Relaxed structures from a DFT study of an adlayer of (CH3)3CN on Si-terminated NbSi2(10-12)

They can include metastable forms and reference structures, such as a clean host or a free molecule. Learned potentials proposed many of the starting structures, and made any amorphous part.

A slab (C20H45N5Nb36Si80), relaxed in rev-vdW-DF2 with the first 60 atoms held:
186
Lattice="14.3393 0 0 -1.4309 14.2677 0 0 0 27.5" pbc="T T F"
Si 10.837 1.617 6
Si 6.56 2.243 6.037
Si -0.275 5.184 6
Si 9.787 5.81 6.037
Si 2.952 8.751 6
Si 13.014 9.377 6.037
Si 6.179 12.318 6
Si 1.902 12.944 6.037
Si 13.782 0.504 6.487
Si 2.67 4.071 6.487
Si 5.897 7.638 6.487
Si 9.124 11.205 6.487
Nb 8.364 0.541 6.881
Si 4.105 1.081 6.863
Nb 11.592 4.108 6.881
Si 7.332 4.648 6.863
Nb 0.479 7.675 6.881
Si 10.559 8.215 6.863
Nb 3.706 11.241 6.881
Si -0.553 11.782 6.863
Nb 0.284 2.986 7.313
Nb 3.511 6.553 7.313
Nb 6.738 10.12 7.313
Nb 9.965 13.687 7.313
Nb 1.702 0.082 7.744
Nb 4.929 3.648 7.744
Nb 8.156 7.215 7.744
Nb 11.384 10.782 7.744
Si 9.119 3.031 7.763
Si 12.346 6.598 7.763
Si 1.234 10.165 7.763
Si 4.461 13.732 7.763
Si 12.238 1.901 8.138
Si 1.126 5.468 8.138
Si 4.353 9.035 8.138
Si 7.58 12.602 8.138
Si 6.803 2.023 8.588
Si 2.526 2.649 8.626
Si 10.03 5.59 8.588
Si 5.753 6.216 8.626
Si 13.257 9.157 8.588
Si 8.981 9.783 8.626
Si 2.145 12.724 8.588
Si 12.208 13.35 8.626
Si 9.748 0.911 9.076
Si 12.975 4.478 9.076
Si 1.863 8.045 9.076
Si 5.09 11.611 9.076
Nb 4.331 0.947 9.47
Si 0.071 1.487 9.451
Nb 7.558 4.514 9.47
Si 3.298 5.054 9.451
Nb 10.785 8.081 9.47
Si 6.525 8.621 9.451
Nb -0.327 11.648 9.47
Si 9.753 12.188 9.451
Nb 10.589 3.393 9.901
Nb -0.523 6.959 9.901
Nb 2.704 10.526 9.901
Nb 5.931 14.093 9.901
Nb 12.008 0.502 10.313
Si 5.052 3.434 10.331
Nb 0.891 4.048 10.342
Si 8.31 6.987 10.306
Nb 4.111 7.611 10.333
Si 11.545 10.565 10.334
Nb 7.345 11.198 10.299
Si 0.437 14.134 10.352
Si 8.223 2.279 10.687
Si 11.427 5.862 10.699
Si 0.335 9.417 10.689
Si 3.562 12.992 10.731
Si 12.84 3.036 11.131
Si 4.954 10.173 11.14
Si 5.954 5.984 11.224
Si 1.722 6.622 11.193
Si 9.192 9.576 11.187
Si 12.419 13.147 11.218
Si 8.205 13.729 11.159
Si 2.757 2.425 11.27
Si 5.713 1.319 11.652
Si 8.961 4.847 11.651
Si 12.16 8.467 11.666
Si 1.028 11.992 11.683
Nb 6.787 8.518 12.035
Nb 0.297 1.384 12.053
Nb 3.535 4.947 12.079
Si 13.56 5.497 12.146
Nb 10.018 12.049 12.136
Si 10.395 1.907 12.154
Si 2.511 9.097 12.156
Si 5.801 12.605 12.168
Nb 6.585 3.76 12.401
Nb 9.807 7.308 12.386
Nb 3.385 0.168 12.506
Nb 12.977 10.919 12.485
Nb 7.989 0.866 12.833
Nb 0.047 8.038 12.849
Si 12.248 0.346 12.93
Si 4.472 7.708 12.908
Si 7.609 11.004 12.917
Nb 3.262 11.606 12.898
Si 1.141 4.104 12.957
Nb 11.107 4.479 12.992
Si 7.45 6.195 13.142
Si 4.301 2.631 13.208
Si 10.553 9.564 13.207
Si -0.433 13.346 13.176
Si 12.839 2.668 13.526
Si 8.806 3.229 13.631
Si 1.874 6.439 13.633
Si 12.137 6.921 13.641
Si 5.26 10.13 13.553
Si 0.992 10.402 13.618
Si 8.3 13.45 13.586
Si 4.399 14.122 13.625
N 0.289 2.844 13.948
N 11.2 11.028 13.896
N 3.657 6.593 14.043
N 3.025 13.303 14.319
N 9.898 4.093 14.652
H 2.293 1.49 15.198
H 2.642 3.219 15.263
H 6.056 6.076 15.326
C 0.539 2.7 15.448
H 5.842 7.849 15.398
C 11.156 11.194 15.408
H 12.584 12.811 15.435
H 10.879 13.355 15.404
H 0.069 0.585 15.484
C 3.984 6.679 15.545
H 3.428 8.791 15.622
H 9.017 11.639 15.56
C 2.012 2.431 15.687
H 0.51 4.881 15.698
H 9.407 9.898 15.651
H 13.157 10.367 15.686
H 1.042 12.059 15.748
H 4.154 4.535 15.791
C 5.476 6.889 15.788
H 11.862 9.154 15.777
C 11.57 12.6 15.809
C 2.848 13.269 15.824
H 0.731 13.812 15.814
H 13.016 1.612 15.902
C 9.746 10.908 15.94
H 4.297 1.19 15.952
C 14.107 1.503 16.004
H 13.311 4.081 16.05
C 12.13 10.19 16.039
H 3.361 11.157 16.021
C 0.062 3.979 16.144
C 9.832 4.228 16.121
H 2.511 5.178 16.097
H 7.942 5.303 16.129
H 2.117 7.688 16.109
H 4.761 12.258 16.118
C 3.584 5.374 16.217
H 11.673 5.402 16.236
H 10.19 6.373 16.157
C 3.204 7.854 16.155
C 1.385 13.011 16.184
H 7.76 3.534 16.267
C 4.754 0.323 16.447
H 5.847 0.424 16.357
H 9.846 2.065 16.412
H 11.458 2.821 16.448
C 3.703 12.132 16.398
C 8.374 4.396 16.575
C 10.629 5.454 16.575
C 10.41 2.949 16.75
H 2.222 2.353 16.765
H 5.665 6.87 16.873
H 11.581 12.691 16.907
H 9.746 10.965 17.039
H -0.007 1.39 17.076
H 12.111 10.286 17.136
H 0.318 3.952 17.215
H 3.492 7.98 17.211
H 3.795 5.429 17.296
H 1.275 12.949 17.278
H 4.495 0.352 17.517
H 3.631 12.127 17.498
H 8.323 4.484 17.672
H 10.622 5.528 17.674
H 10.365 2.999 17.849

A slab (C20H45N5Nb36Si80), relaxed in rev-vdW-DF2 with the first 60 atoms held:
186
Lattice="14.3393 0 0 -1.4309 14.2677 0 0 0 27.5" pbc="T T F"
Si 10.837 1.617 6
Si 6.56 2.243 6.037
Si -0.275 5.184 6
Si 9.787 5.81 6.037
Si 2.952 8.751 6
Si 13.014 9.377 6.037
Si 6.179 12.318 6
Si 1.902 12.944 6.037
Si 13.782 0.504 6.487
Si 2.67 4.071 6.487
Si 5.897 7.638 6.487
Si 9.124 11.205 6.487
Nb 8.364 0.541 6.881
Si 4.105 1.081 6.863
Nb 11.592 4.108 6.881
Si 7.332 4.648 6.863
Nb 0.479 7.675 6.881
Si 10.559 8.215 6.863
Nb 3.706 11.241 6.881
Si -0.553 11.782 6.863
Nb 0.284 2.986 7.313
Nb 3.511 6.553 7.313
Nb 6.738 10.12 7.313
Nb 9.965 13.687 7.313
Nb 1.702 0.082 7.744
Nb 4.929 3.648 7.744
Nb 8.156 7.215 7.744
Nb 11.384 10.782 7.744
Si 9.119 3.031 7.763
Si 12.346 6.598 7.763
Si 1.234 10.165 7.763
Si 4.461 13.732 7.763
Si 12.238 1.901 8.138
Si 1.126 5.468 8.138
Si 4.353 9.035 8.138
Si 7.58 12.602 8.138
Si 6.803 2.023 8.588
Si 2.526 2.649 8.626
Si 10.03 5.59 8.588
Si 5.753 6.216 8.626
Si 13.257 9.157 8.588
Si 8.981 9.783 8.626
Si 2.145 12.724 8.588
Si 12.208 13.35 8.626
Si 9.748 0.911 9.076
Si 12.975 4.478 9.076
Si 1.863 8.045 9.076
Si 5.09 11.611 9.076
Nb 4.331 0.947 9.47
Si 0.071 1.487 9.451
Nb 7.558 4.514 9.47
Si 3.298 5.054 9.451
Nb 10.785 8.081 9.47
Si 6.525 8.621 9.451
Nb -0.327 11.648 9.47
Si 9.753 12.188 9.451
Nb 10.589 3.393 9.901
Nb -0.523 6.959 9.901
Nb 2.704 10.526 9.901
Nb 5.931 14.093 9.901
Nb 11.998 0.481 10.331
Si 5.077 3.435 10.314
Nb 0.907 4.069 10.333
Si 8.313 6.999 10.334
Nb 4.114 7.62 10.309
Si 11.543 10.565 10.347
Nb 7.347 11.199 10.316
Si 0.409 14.13 10.316
Si 8.205 2.295 10.7
Si 11.451 5.852 10.693
Si 0.324 9.435 10.729
Si 3.566 12.977 10.681
Si 8.182 13.73 11.137
Si 12.826 3.064 11.172
Si 5.939 5.997 11.206
Si 1.713 6.59 11.172
Si 9.185 9.584 11.22
Si 4.977 10.162 11.166
Si 12.427 13.109 11.241
Si 2.72 2.425 11.257
Si 5.764 1.254 11.622
Si 8.936 4.907 11.663
Si 12.139 8.425 11.689
Si 1.046 12.025 11.662
Nb 0.293 1.373 12.037
Nb 3.534 4.917 12.07
Nb 6.781 8.48 12.141
Si 2.553 9.05 12.136
Nb 9.989 12.091 12.055
Si 10.341 1.951 12.158
Si 13.639 5.541 12.198
Si 5.744 12.601 12.158
Nb 3.351 0.19 12.394
Nb 6.594 3.74 12.391
Nb 9.743 7.361 12.482
Nb 13.055 10.882 12.495
Nb 3.327 11.572 12.825
Si 12.263 0.55 12.924
Si 0.904 3.841 12.938
Nb 11.154 4.477 12.853
Si 4.327 7.41 12.94
Nb 0.033 8.048 12.895
Si 7.598 11.041 12.936
Nb 7.891 0.905 12.998
Si 4.325 2.568 13.106
Si 7.335 6.002 13.217
Si 10.675 9.787 13.168
Si -0.401 13.353 13.184
Si 8.217 13.377 13.54
Si 13.012 2.887 13.618
Si 8.907 3.374 13.64
Si 1.987 6.504 13.591
Si 12.092 6.848 13.625
Si 4.997 9.815 13.589
Si 1.184 10.547 13.618
Si 4.154 13.922 13.628
N 7.974 7.477 13.896
N 2.094 4.693 13.994
N 10.009 13.6 13.964
N -0.213 9.77 14.302
N 6.676 0.516 14.651
H 2.794 2.239 15.114
H 12.221 12.663 15.237
H 9.224 9.411 15.332
H 13.703 0.162 15.448
H 4.43 4.319 15.435
C 7.942 7.671 15.405
H 7.483 9.806 15.44
H 1.074 2.487 15.472
C 2.245 4.336 15.477
H 5.774 7.943 15.545
C 10.267 13.562 15.474
H 9.983 11.413 15.562
H 11.57 1.467 15.704
C 2.091 2.833 15.716
H 6.314 6.248 15.726
H 10.001 7.003 15.693
H 11.993 8.769 15.674
H 11.874 10.548 15.727
H 0.143 4.838 15.832
H 8.803 5.692 15.772
H 3.721 5.906 15.821
C 8.265 9.111 15.782
C -0.431 9.788 15.803
C 11.76 13.508 15.765
H 10.022 0.619 15.924
H -0.235 11.968 15.912
H 8.509 12.331 15.934
C 3.61 4.819 15.971
C 8.989 6.745 16.039
C 6.563 7.298 15.96
H -0.151 7.652 16.024
C 6.613 0.644 16.122
C 11.103 0.556 16.111
H 4.674 1.627 16.144
H 6.867 2.804 16.149
C 12.42 9.681 16.12
C 9.604 12.315 16.058
H 8.396 1.907 16.239
H 1.361 8.598 16.159
C 1.136 5.051 16.262
H 1.289 6.138 16.261
H 3.146 14.119 16.277
C 0.288 8.582 16.412
C 0.144 11.07 16.421
H 1.243 11.083 16.351
H 5.291 12.753 16.412
H 6.871 13.574 16.43
C 5.152 0.741 16.584
C 7.349 1.909 16.573
C 5.823 13.66 16.743
H 2.278 2.618 16.779
H 11.925 13.38 16.847
H 8.356 9.199 16.875
H 3.711 4.613 17.048
H 8.957 6.837 17.136
H 6.557 7.411 17.055
H 9.818 12.245 17.136
H 11.268 0.54 17.2
H 12.268 9.638 17.21
H 1.14 4.707 17.308
H 0.186 8.591 17.509
H -0.132 11.131 17.485
H 5.102 0.823 17.681
H 7.335 1.987 17.672
H 5.788 13.71 17.843

A slab (C20H45N5Nb36Si80), relaxed in rev-vdW-DF2 with the first 60 atoms held:
186
Lattice="14.3393 0 0 -1.4309 14.2677 0 0 0 27.5" pbc="T T F"
Si 10.837 1.617 6
Si 6.56 2.243 6.037
Si -0.275 5.184 6
Si 9.787 5.81 6.037
Si 2.952 8.751 6
Si 13.014 9.377 6.037
Si 6.179 12.318 6
Si 1.902 12.944 6.037
Si 13.782 0.504 6.487
Si 2.67 4.071 6.487
Si 5.897 7.638 6.487
Si 9.124 11.205 6.487
Nb 8.364 0.541 6.881
Si 4.105 1.081 6.863
Nb 11.592 4.108 6.881
Si 7.332 4.648 6.863
Nb 0.479 7.675 6.881
Si 10.559 8.215 6.863
Nb 3.706 11.241 6.881
Si -0.553 11.782 6.863
Nb 0.284 2.986 7.313
Nb 3.511 6.553 7.313
Nb 6.738 10.12 7.313
Nb 9.965 13.687 7.313
Nb 1.702 0.082 7.744
Nb 4.929 3.648 7.744
Nb 8.156 7.215 7.744
Nb 11.384 10.782 7.744
Si 9.119 3.031 7.763
Si 12.346 6.598 7.763
Si 1.234 10.165 7.763
Si 4.461 13.732 7.763
Si 12.238 1.901 8.138
Si 1.126 5.468 8.138
Si 4.353 9.035 8.138
Si 7.58 12.602 8.138
Si 6.803 2.023 8.588
Si 2.526 2.649 8.626
Si 10.03 5.59 8.588
Si 5.753 6.216 8.626
Si 13.257 9.157 8.588
Si 8.981 9.783 8.626
Si 2.145 12.724 8.588
Si 12.208 13.35 8.626
Si 9.748 0.911 9.076
Si 12.975 4.478 9.076
Si 1.863 8.045 9.076
Si 5.09 11.611 9.076
Nb 4.331 0.947 9.47
Si 0.071 1.487 9.451
Nb 7.558 4.514 9.47
Si 3.298 5.054 9.451
Nb 10.785 8.081 9.47
Si 6.525 8.621 9.451
Nb -0.327 11.648 9.47
Si 9.753 12.188 9.451
Nb 10.589 3.393 9.901
Nb -0.523 6.959 9.901
Nb 2.704 10.526 9.901
Nb 5.931 14.093 9.901
Nb 11.998 0.481 10.33
Si 5.077 3.435 10.314
Nb 0.907 4.069 10.333
Si 8.312 6.999 10.334
Nb 4.114 7.62 10.309
Si 11.543 10.565 10.347
Nb 7.347 11.199 10.316
Si 0.409 14.13 10.316
Si 8.205 2.295 10.7
Si 11.452 5.852 10.693
Si 0.324 9.435 10.729
Si 3.565 12.977 10.681
Si 8.182 13.73 11.137
Si 12.826 3.064 11.172
Si 5.94 5.998 11.207
Si 1.713 6.59 11.172
Si 9.185 9.584 11.22
Si 4.977 10.163 11.166
Si 12.428 13.109 11.241
Si 2.721 2.425 11.257
Si 5.765 1.254 11.623
Si 8.935 4.907 11.664
Si 12.139 8.426 11.689
Si 1.045 12.025 11.662
Nb 0.294 1.373 12.037
Nb 3.534 4.918 12.07
Nb 6.781 8.48 12.14
Si 2.553 9.049 12.135
Nb 9.99 12.092 12.054
Si 10.341 1.951 12.157
Si 13.639 5.541 12.198
Si 5.744 12.601 12.157
Nb 3.351 0.19 12.395
Nb 6.594 3.74 12.392
Nb 9.743 7.362 12.482
Nb 13.055 10.882 12.495
Nb 3.327 11.572 12.825
Si 12.264 0.551 12.924
Si 0.903 3.84 12.938
Nb 11.154 4.478 12.853
Si 4.327 7.408 12.94
Nb 0.033 8.048 12.894
Si 7.599 11.042 12.936
Nb 7.891 0.904 12.998
Si 4.326 2.568 13.107
Si 7.335 6.002 13.217
Si 10.675 9.787 13.168
Si -0.401 13.353 13.185
Si 8.219 13.377 13.54
Si 13.012 2.887 13.618
Si 8.907 3.373 13.64
Si 1.987 6.503 13.591
Si 12.092 6.848 13.625
Si 4.992 9.812 13.588
Si 1.184 10.545 13.616
Si 4.154 13.921 13.628
N 7.974 7.478 13.896
N 2.093 4.692 13.994
N 10.011 13.603 13.964
N -0.214 9.77 14.302
N 6.678 0.51 14.653
H 2.811 2.245 15.118
H 12.224 12.673 15.244
H 9.23 9.412 15.333
H 13.702 0.173 15.449
H 4.428 4.336 15.438
C 7.942 7.675 15.405
H 7.489 9.81 15.436
H 1.087 2.477 15.468
C 2.242 4.337 15.478
H 5.775 7.956 15.546
C 10.267 13.571 15.475
H 9.984 11.421 15.57
H 11.576 1.476 15.701
C 2.099 2.833 15.716
H 6.308 6.257 15.723
H 9.998 6.998 15.69
H 11.987 8.78 15.671
H 11.876 10.56 15.723
H 0.136 4.821 15.826
H 8.796 5.692 15.774
H 3.707 5.918 15.826
C 8.268 9.113 15.78
C -0.432 9.79 15.802
C 11.761 13.519 15.768
H 10.024 0.635 15.912
H -0.228 11.97 15.911
H 8.509 12.34 15.938
C 3.603 4.83 15.974
C 8.986 6.745 16.039
C 6.561 7.305 15.96
H -0.163 7.653 16.024
C 6.614 0.637 16.123
C 11.103 0.567 16.106
H 4.654 1.579 16.149
H 6.83 2.801 16.142
C 12.417 9.69 16.117
C 9.604 12.325 16.063
H 8.375 1.932 16.243
H 1.353 8.592 16.161
C 1.125 5.043 16.259
H 1.268 6.132 16.256
H 3.165 14.07 16.284
C 0.28 8.581 16.413
C 0.147 11.07 16.42
H 1.247 11.078 16.352
H 5.338 12.749 16.416
H 6.9 13.603 16.434
C 5.152 0.704 16.589
C 7.326 1.917 16.573
C 5.85 13.668 16.746
H 2.284 2.619 16.781
H 8.356 9.202 16.875
H 11.923 13.395 16.851
H 3.704 4.623 17.051
H 8.957 6.839 17.136
H 6.557 7.416 17.055
H 9.817 12.259 17.141
H 11.261 0.553 17.196
H 12.263 9.649 17.207
H 1.131 4.701 17.305
H 0.176 8.591 17.51
H -0.129 11.132 17.485
H 5.103 0.786 17.686
H 7.306 2 17.67
H 5.814 13.717 17.846

A slab (C20H45N5Nb36Si80), relaxed in rev-vdW-DF2 with the first 60 atoms held:
186
Lattice="14.3393 0 0 -1.4309 14.2677 0 0 0 27.5" pbc="T T F"
Si 10.837 1.617 6
Si 6.56 2.243 6.037
Si -0.275 5.184 6
Si 9.787 5.81 6.037
Si 2.952 8.751 6
Si 13.014 9.377 6.037
Si 6.179 12.318 6
Si 1.902 12.944 6.037
Si 13.782 0.504 6.487
Si 2.67 4.071 6.487
Si 5.897 7.638 6.487
Si 9.124 11.205 6.487
Nb 8.364 0.541 6.881
Si 4.105 1.081 6.863
Nb 11.592 4.108 6.881
Si 7.332 4.648 6.863
Nb 0.479 7.675 6.881
Si 10.559 8.215 6.863
Nb 3.706 11.241 6.881
Si -0.553 11.782 6.863
Nb 0.284 2.986 7.313
Nb 3.511 6.553 7.313
Nb 6.738 10.12 7.313
Nb 9.965 13.687 7.313
Nb 1.702 0.082 7.744
Nb 4.929 3.648 7.744
Nb 8.156 7.215 7.744
Nb 11.384 10.782 7.744
Si 9.119 3.031 7.763
Si 12.346 6.598 7.763
Si 1.234 10.165 7.763
Si 4.461 13.732 7.763
Si 12.238 1.901 8.138
Si 1.126 5.468 8.138
Si 4.353 9.035 8.138
Si 7.58 12.602 8.138
Si 6.803 2.023 8.588
Si 2.526 2.649 8.626
Si 10.03 5.59 8.588
Si 5.753 6.216 8.626
Si 13.257 9.157 8.588
Si 8.981 9.783 8.626
Si 2.145 12.724 8.588
Si 12.208 13.35 8.626
Si 9.748 0.911 9.076
Si 12.975 4.478 9.076
Si 1.863 8.045 9.076
Si 5.09 11.611 9.076
Nb 4.331 0.947 9.47
Si 0.071 1.487 9.451
Nb 7.558 4.514 9.47
Si 3.298 5.054 9.451
Nb 10.785 8.081 9.47
Si 6.525 8.621 9.451
Nb -0.327 11.648 9.47
Si 9.753 12.188 9.451
Nb 10.589 3.393 9.901
Nb -0.523 6.959 9.901
Nb 2.704 10.526 9.901
Nb 5.931 14.093 9.901
Nb 11.998 0.49 10.341
Si 5.101 3.445 10.336
Nb 0.904 4.084 10.334
Si 8.299 6.997 10.301
Nb 4.124 7.627 10.326
Si 11.515 10.57 10.327
Nb 7.351 11.197 10.314
Si 0.429 14.127 10.315
Si 8.224 2.291 10.726
Si 11.449 5.862 10.687
Si 0.336 9.415 10.694
Si 3.555 12.999 10.706
Si 2.71 2.432 11.246
Si 12.831 3.078 11.172
Si 5.955 5.975 11.218
Si 1.722 6.611 11.186
Si 4.954 10.177 11.154
Si 12.396 13.122 11.229
Si 8.18 13.74 11.182
Si 9.19 9.567 11.313
Si 5.747 1.286 11.621
Si 8.917 4.901 11.676
Si 12.169 8.443 11.654
Si 1.095 11.994 11.665
Nb 0.294 1.39 12.049
Nb 6.754 8.503 12.031
Nb 3.537 4.925 12.072
Si 2.542 9.066 12.138
Nb 9.971 12.068 12.084
Si 10.37 1.972 12.167
Si 13.644 5.542 12.182
Si 5.751 12.584 12.169
Nb 3.379 0.196 12.374
Nb 9.8 7.302 12.424
Nb 13.056 10.913 12.377
Nb 6.607 3.751 12.497
Nb 0.076 8.019 12.846
Si 12.285 0.531 12.938
Nb 7.922 0.931 12.913
Si 0.91 3.862 12.934
Nb 11.198 4.544 12.857
Si 4.38 7.457 12.958
Si 7.569 11.035 12.956
Nb 3.261 11.574 12.989
Si 4.287 2.576 13.098
Si -0.404 13.361 13.122
Si 7.353 6.223 13.205
Si 10.797 9.759 13.241
Si 13.014 2.894 13.616
Si 2.027 6.533 13.595
Si 5.11 9.884 13.578
Si 8.21 13.422 13.618
Si 4.24 13.984 13.567
Si 9.058 3.476 13.704
Si 12.05 7.049 13.716
Si 0.917 10.356 13.658
N 2.069 4.733 14.007
N 10.043 13.558 13.974
N 7.632 2.662 14.315
N 10.664 8.29 14.297
N 2.088 11.151 14.648
H 11.974 11.972 15.139
H 2.986 2.397 15.271
H 12.549 13.646 15.303
H 1.222 2.449 15.423
H 8.641 9.699 15.382
C 2.167 4.423 15.501
H 4.327 4.677 15.489
H 8.12 8.012 15.455
C 10.388 13.44 15.467
H 5.167 2.494 15.564
H 9.387 11.513 15.619
H 6.484 4.751 15.722
H 9.775 6.145 15.715
C 10.261 8.271 15.749
C 11.805 12.921 15.67
H 12.505 1.224 15.791
C 7.318 2.729 15.799
C 2.156 2.917 15.771
H 0.006 4.66 15.777
H 6.029 0.974 15.896
H 10.739 1.021 15.855
H 3.436 6.148 15.944
C 8.813 8.743 15.898
C 3.453 5.049 16.042
C 11.695 0.553 16.116
C 5.996 2.048 16.131
H 8.223 4.694 16.086
H 0.939 6.141 16.106
H 3.424 9.354 16.14
C 2.176 11.14 16.12
C 9.405 12.478 16.14
H 8.526 0.972 16.208
C 0.946 5.044 16.204
H 11.162 10.219 16.158
H 4.258 11.79 16.158
H 8.379 12.884 16.159
C 7.259 4.189 16.262
H 11.41 6.492 16.321
C 10.368 6.851 16.314
H 1.677 9.022 16.285
H 0.594 12.62 16.339
H 3.072 13.118 16.265
H 9.399 2.527 16.402
H 12.263 8.841 16.384
H 0.019 10.932 16.395
C 11.225 9.184 16.519
C 8.437 2.012 16.559
C 2.483 9.708 16.591
C 3.288 12.087 16.585
C 0.833 11.608 16.703
H 11.992 12.764 16.745
H 2.244 2.744 16.855
H 8.56 8.87 16.962
H 3.574 4.806 17.109
H 11.753 0.461 17.212
H 5.782 2.164 17.205
H 9.713 12.303 17.182
H 7.043 4.233 17.341
H 0.969 4.792 17.276
H 9.996 6.842 17.35
H 8.226 2.004 17.64
H 10.987 9.179 17.594
H 2.583 9.67 17.687
H 3.368 12.069 17.683
H 0.871 11.627 17.804

A slab (C24H54N6Nb36Si80), relaxed in rev-vdW-DF2 with the first 60 atoms held:
200
Lattice="14.3393 0 0 -1.4309 14.2677 0 0 0 27.5" pbc="T T F"
Si 10.837 1.617 6
Si 6.56 2.243 6.037
Si -0.275 5.184 6
Si 9.787 5.81 6.037
Si 2.952 8.751 6
Si 13.014 9.377 6.037
Si 6.179 12.318 6
Si 1.902 12.944 6.037
Si 13.782 0.504 6.487
Si 2.67 4.071 6.487
Si 5.897 7.638 6.487
Si 9.124 11.205 6.487
Nb 8.364 0.541 6.881
Si 4.105 1.081 6.863
Nb 11.592 4.108 6.881
Si 7.332 4.648 6.863
Nb 0.479 7.675 6.881
Si 10.559 8.215 6.863
Nb 3.706 11.241 6.881
Si -0.553 11.782 6.863
Nb 0.284 2.986 7.313
Nb 3.511 6.553 7.313
Nb 6.738 10.12 7.313
Nb 9.965 13.687 7.313
Nb 1.702 0.082 7.744
Nb 4.929 3.648 7.744
Nb 8.156 7.215 7.744
Nb 11.384 10.782 7.744
Si 9.119 3.031 7.763
Si 12.346 6.598 7.763
Si 1.234 10.165 7.763
Si 4.461 13.732 7.763
Si 12.238 1.901 8.138
Si 1.126 5.468 8.138
Si 4.353 9.035 8.138
Si 7.58 12.602 8.138
Si 6.803 2.023 8.588
Si 2.526 2.649 8.626
Si 10.03 5.59 8.588
Si 5.753 6.216 8.626
Si 13.257 9.157 8.588
Si 8.981 9.783 8.626
Si 2.145 12.724 8.588
Si 12.208 13.35 8.626
Si 9.748 0.911 9.076
Si 12.975 4.478 9.076
Si 1.863 8.045 9.076
Si 5.09 11.611 9.076
Nb 4.331 0.947 9.47
Si 0.071 1.487 9.451
Nb 7.558 4.514 9.47
Si 3.298 5.054 9.451
Nb 10.785 8.081 9.47
Si 6.525 8.621 9.451
Nb -0.327 11.648 9.47
Si 9.753 12.188 9.451
Nb 10.589 3.393 9.901
Nb -0.523 6.959 9.901
Nb 2.704 10.526 9.901
Nb 5.931 14.093 9.901
Si 5.093 3.43 10.307
Nb 0.878 4.049 10.337
Si 8.312 7.004 10.31
Nb 4.128 7.646 10.343
Si 11.545 10.58 10.34
Nb 7.345 11.202 10.321
Si 0.389 14.132 10.323
Nb 11.999 0.487 10.364
Si 8.207 2.278 10.721
Si 11.442 5.865 10.703
Si 0.329 9.424 10.728
Si 3.559 12.989 10.679
Si 8.184 13.742 11.142
Si 2.721 2.418 11.222
Si 12.836 3.038 11.184
Si 5.957 6.013 11.246
Si 1.721 6.624 11.156
Si 9.169 9.559 11.21
Si 4.948 10.162 11.172
Si 12.428 13.122 11.273
Si 8.993 4.84 11.631
Si 1.046 12.028 11.635
Si 5.737 1.304 11.652
Si 12.146 8.477 11.658
Nb 3.549 4.958 12.028
Nb 0.307 1.367 12.08
Si 13.612 5.515 12.147
Nb 6.77 8.496 12.07
Nb 9.959 12.053 12.05
Si 5.727 12.635 12.113
Si 10.308 1.95 12.194
Si 2.486 9.101 12.153
Nb 3.347 0.198 12.386
Nb 6.586 3.789 12.386
Nb 9.828 7.336 12.368
Nb 13.05 10.876 12.508
Nb 3.308 11.582 12.809
Si 1.235 4.121 12.91
Nb 0.015 8.063 12.903
Si 12.256 0.5 12.976
Nb 7.868 0.879 13.003
Nb 11.13 4.488 13.009
Si 4.131 7.446 12.951
Si 7.585 11.022 12.951
Si 4.241 2.65 13.134
Si 7.547 6.16 13.096
Si 10.592 9.734 13.191
Si -0.357 13.328 13.211
Si 8.167 13.347 13.53
Si 12.994 2.805 13.627
Si 1.907 6.458 13.599
Si 12.122 6.896 13.565
Si 5.265 10.128 13.582
Si 4.14 13.911 13.58
Si 8.799 3.301 13.747
Si 1.126 10.701 13.706
N 0.451 2.962 14.028
N 5.306 8.329 14.004
N 9.962 13.497 13.951
N -0.188 9.724 14.332
N 6.617 0.442 14.674
N 9.927 4.23 14.694
H 11.944 12.058 15.124
H 6.058 5.926 15.159
H 2.899 2.448 15.302
H 12.322 13.771 15.304
H 2.639 4.213 15.385
H 7.66 8.123 15.389
C 10.21 13.289 15.442
C 0.806 3.003 15.527
H 4.338 6.156 15.528
C 5.475 8.018 15.49
H 9.596 11.186 15.453
H 1.012 0.853 15.691
H 0.206 5.099 15.681
H 12.087 8.486 15.68
C 11.673 12.97 15.672
H 11.787 1.172 15.752
C 2.295 3.241 15.769
C 5.352 6.518 15.76
C -0.431 9.655 15.833
H 11.794 10.235 15.774
H 8.22 6.007 15.925
H 10.505 6.707 15.882
H 3.371 8.419 15.851
H 6.88 9.651 15.852
H 8.294 12.312 15.928
H 10.169 0.519 15.993
H 4.248 0.775 16.026
H -0.014 7.52 16.005
C 6.829 8.555 15.966
H -0.345 11.839 16.031
C 9.377 12.121 15.99
C 6.417 0.526 16.133
H 13.71 1.463 16.063
H 5.971 2.652 16.109
H 13.272 3.939 16.143
C 9.88 4.635 16.121
H 11.862 5.575 16.109
C 12.431 9.423 16.142
C 11.235 0.311 16.155
C 0.443 1.669 16.163
C 0.012 4.138 16.186
H 1.422 8.56 16.177
H 4.42 9.819 16.184
H 3.341 13.354 16.244
H 7.696 2.256 16.275
H 7.709 4.344 16.282
C 4.346 8.723 16.258
C 10.83 5.8 16.414
C 0.354 8.472 16.414
C 4.985 0.13 16.528
C 8.47 5.104 16.499
C 0.064 10.941 16.513
H 1.163 11.008 16.469
H 5.796 12.801 16.452
C 6.685 1.96 16.585
H 6.998 14.109 16.6
H 11.872 12.819 16.745
H 9.633 2.578 16.82
H 11.321 3.132 16.752
H 5.552 6.319 16.825
C 5.962 13.826 16.821
H 2.483 3.22 16.854
C 10.293 3.438 16.991
H 6.97 8.318 17.032
H 9.627 11.979 17.053
H 11.425 0.244 17.238
H 0.682 1.689 17.238
H 0.303 4.236 17.244
H 12.29 9.338 17.232
H 4.382 8.441 17.322
H 10.827 6.015 17.495
H 0.241 8.452 17.51
H 4.851 0.225 17.617
H 8.422 5.352 17.573
H -0.234 10.946 17.573
H 6.607 2.059 17.68
H 5.82 13.838 17.913
H 10.247 3.705 18.059
